Relaxed structures from a DFT study of the aqueous cleavage of the Si-O bond of Si(OH)2F-OSiH3 (a cluster model of SiO2) by NH3; 3 further explicit waters

They can include metastable forms and fragments. Learned potentials proposed many of the starting structures.

The reactants' complex (1 F, 14 H, 1 N, 6 O and 2 Si atoms, singlet), relaxed in B3LYP-D4 in a continuum of water:
24
pbc="F F F"
O 1.314 -0.531 0.562
Si 1.72 -0.226 -0.934
O 1.449 1.305 -1.444
F 3.324 -0.381 -1.167
O 1.062 -1.271 -2.015
Si 0.288 -2.706 -2.209
N 0.671 1.531 2.099
O -0.986 2.334 -0.905
O -2.033 1.034 1.266
O -1.115 -1.482 0.981
H 0.949 1.409 3.077
H 0.549 1.685 -1.257
H 0.756 -3.317 -3.476
H 0.586 -3.624 -1.083
H -1.176 -2.484 -2.289
H -0.361 1.57 2.028
H 1.069 2.407 1.746
H 1.007 0.699 1.496
H -1.434 1.862 -0.161
H -1.585 2.242 -1.661
H -1.832 0.061 1.204
H -2.961 1.111 1.53
H -1.098 -2.041 1.772
H -0.164 -1.187 0.84

The products' complex (1 F, 14 H, 1 N, 6 O and 2 Si atoms, singlet), relaxed in B3LYP-D4 in a continuum of water:
24
pbc="F F F"
O -1.549 0.169 -0.321
Si -1.443 -1.444 0.135
O -0.323 -2.445 -0.591
F -2.691 -1.899 -0.947
O 2.12 0.199 -0.322
Si 2.1 -0.094 -1.949
N -0.026 -0.91 1.336
O -0.952 2.495 0.982
O -2.288 -1.966 1.478
O 1.735 2.641 0.64
H -2.221 0.349 -0.996
H -0.661 -2.934 -1.355
H 3.097 0.761 -2.646
H 0.766 0.171 -2.543
H 2.455 -1.518 -2.135
H -1.197 1.641 0.549
H -0.322 -0.19 2.001
H 0.316 -1.699 1.891
H 0.752 2.652 0.781
H -1.219 2.395 1.909
H 0.782 -0.532 0.812
H -3.158 -2.341 1.281
H 2.013 1.142 -0.001
H 1.912 3.357 0.011

An intermediate (1 F, 14 H, 1 N, 6 O and 2 Si atoms, singlet), relaxed in B3LYP-D4 in a continuum of water:
24
pbc="F F F"
O -2.898 0.241 1.135
Si -1.347 0.234 0.521
O -0.026 -0.116 1.469
F -1.496 -1.37 -0.057
O -1.059 0.853 -0.996
Si -0.786 0.206 -2.485
N -1.218 2.065 1.206
O 2.83 -1.405 -0.676
O 2.33 1.022 0.541
O 1.244 -2.52 1.286
H -3.381 -0.586 0.995
H 1.474 0.715 0.924
H -1.983 -0.509 -2.991
H 0.366 -0.729 -2.461
H -0.474 1.331 -3.398
H -0.309 2.489 0.996
H -1.93 2.677 0.798
H -1.337 2.108 2.222
H 1.83 -2.236 0.54
H 2.339 -1.421 -1.512
H 2.088 1.734 -0.071
H 2.705 -0.486 -0.33
H 0.72 -3.253 0.93
H 0.319 -1.044 1.416

An intermediate (1 F, 14 H, 1 N, 6 O and 2 Si atoms, singlet), relaxed in B3LYP-D4 in a continuum of water:
24
pbc="F F F"
O -0.565 -1.615 -0.116
Si 0.676 -0.818 -0.951
O 0.531 -0.668 -2.619
F 1.509 -2.34 -1.126
O -0.211 0.723 -0.752
Si -0.815 1.752 -1.887
N 2.036 -0.176 -0.051
O 1.397 0.168 2.607
O -0.744 1.218 1.689
O -2.384 -0.752 1.662
H -0.388 -2.561 -0.007
H 0.936 -1.392 -3.117
H 0.245 2.316 -2.758
H -1.445 2.871 -1.139
H -1.856 1.119 -2.733
H 1.696 -0.077 1.674
H 2.203 0.824 -0.154
H 2.917 -0.678 -0.148
H 1.225 -0.673 3.057
H 0.077 0.837 2.183
H -0.506 1.1 0.686
H -1.49 0.527 1.811
H -1.807 -1.141 0.949
H -3.236 -0.565 1.239

An intermediate (1 F, 14 H, 1 N, 6 O and 2 Si atoms, singlet), relaxed in B3LYP-D4 in a continuum of water:
24
pbc="F F F"
O -0.468 -1.677 -0.116
Si 0.788 -0.892 -0.905
O 0.591 -0.577 -2.531
F 1.655 -2.334 -1.149
O -0.223 0.712 -0.667
Si -0.857 1.713 -1.868
N 2.048 -0.173 0.044
O 1.258 -0.129 2.749
O -0.87 1.2 1.697
O -2.611 -0.881 1.398
H -0.311 -2.624 0.011
H 1.004 -1.211 -3.133
H 0.229 2.289 -2.685
H -1.545 2.788 -1.117
H -1.835 0.984 -2.7
H 1.619 -0.208 1.822
H 2.152 0.84 -0.002
H 2.963 -0.616 -0.017
H 1.918 0.384 3.238
H -0.133 0.791 2.22
H -0.478 0.949 0.336
H -1.614 0.551 1.76
H -1.908 -1.205 0.785
H -3.37 -0.676 0.831

An intermediate (1 F, 14 H, 1 N, 6 O and 2 Si atoms, singlet), relaxed in B3LYP-D4 in a continuum of water:
24
pbc="F F F"
O 1.142 0.781 0.198
Si -0.23 0.358 -0.739
O 0.826 -1.358 -1.199
F -1.304 -0.337 -1.868
O -1.105 1.833 -0.636
Si -2.057 2.456 0.529
N 0.729 1.079 -2.263
O -0.993 -0.467 0.583
O 0.288 -1.66 2.614
O 2.172 -2.435 0.823
H 1.075 0.527 1.127
H 0.251 -2.067 -1.528
H -2.417 3.844 0.136
H -1.375 2.513 1.85
H -3.321 1.689 0.7
H 0.09 1.335 -3.021
H -0.26 -1.238 1.896
H 1.244 1.925 -2.003
H -1.821 -0.905 0.341
H 1.409 0.42 -2.65
H -0.258 -2.377 2.97
H 1.56 -2.205 1.57
H 2.996 -1.961 1.011
H 1.36 -1.749 -0.444

An intermediate (1 F, 14 H, 1 N, 6 O and 2 Si atoms, singlet), relaxed in B3LYP-D4 in a continuum of water:
24
pbc="F F F"
O -1.69 -1.265 -0.283
Si -0.13 -0.953 0.417
O 1.434 -0.545 1
F 0.499 -2.355 -0.364
O 0.247 0.048 -1.223
Si -0.889 0.272 -2.45
N -0.522 -2.051 1.983
O -0.749 0.466 1.203
O 0.715 2.708 1.214
O 1.979 1.949 -1.039
H -1.75 -2.13 -0.708
H 2.113 -1.155 0.684
H -2.085 0.998 -1.975
H -1.233 -1.021 -3.071
H -0.182 1.118 -3.443
H -0.153 -3.003 1.896
H 0.127 1.9 1.231
H -0.111 -1.649 2.83
H -1.685 0.617 1.021
H -1.529 -2.137 2.15
H 0.115 3.46 1.097
H 1.613 2.338 -0.198
H 2.873 1.647 -0.817
H 0.993 0.744 -1.157
